Relaxed structures from a DFT study of the gas-phase silylation Rh(EtCp)(CO)2 + SiH4 → Rh(SiH3)(CO)2 + EtCpH; EtCpH: 1-ethylcyclopentadiene

They can include metastable forms and fragments. Learned potentials proposed many of the starting structures.

The products' complex (9 C, 13 H, 2 O, 1 Rh and 1 Si atoms, singlet), relaxed in ωB97X-D3(BJ):
26
pbc="F F F"
Rh 0.782 0.773 -0.736
C -2.031 -1.687 0.021
H -2.672 -2.562 -0.168
H -2.192 -0.964 -0.793
H -2.373 -1.215 0.955
C -0.562 -2.095 0.109
H -0.444 -2.878 0.882
H -0.244 -2.553 -0.844
C 0.377 -0.967 0.45
C 0.303 -0.193 1.766
H 0.62 -0.793 2.645
C 1.311 0.871 1.345
H 1.499 1.786 1.91
C 2.365 0.186 0.621
H 3.391 0.526 0.474
C 1.782 -0.975 0.06
H 2.275 -1.701 -0.587
C 0.122 0.146 -2.413
O -0.357 -0.253 -3.368
C 1.53 2.417 -1.428
O 1.909 3.435 -1.768
Si -1.286 1.897 -0.337
H -1.136 3.385 -0.303
H -1.964 1.542 0.944
H -0.694 0.218 1.963
H -2.311 1.651 -1.4
